Relaxed crystal structures

Zr6VSiC2 (Fm-3m), relaxed in PBE:
{"group": "Fm-3m", "cell": {"a": 9.017}, "sites": [["V", "4a", 0, 0, 0], ["Si", "4b", 0.5, 0.5, 0.5], ["C", "8c", 0.25, 0.25, 0.25], ["Zr", "24d", 0, 0.25, 0.25]]}
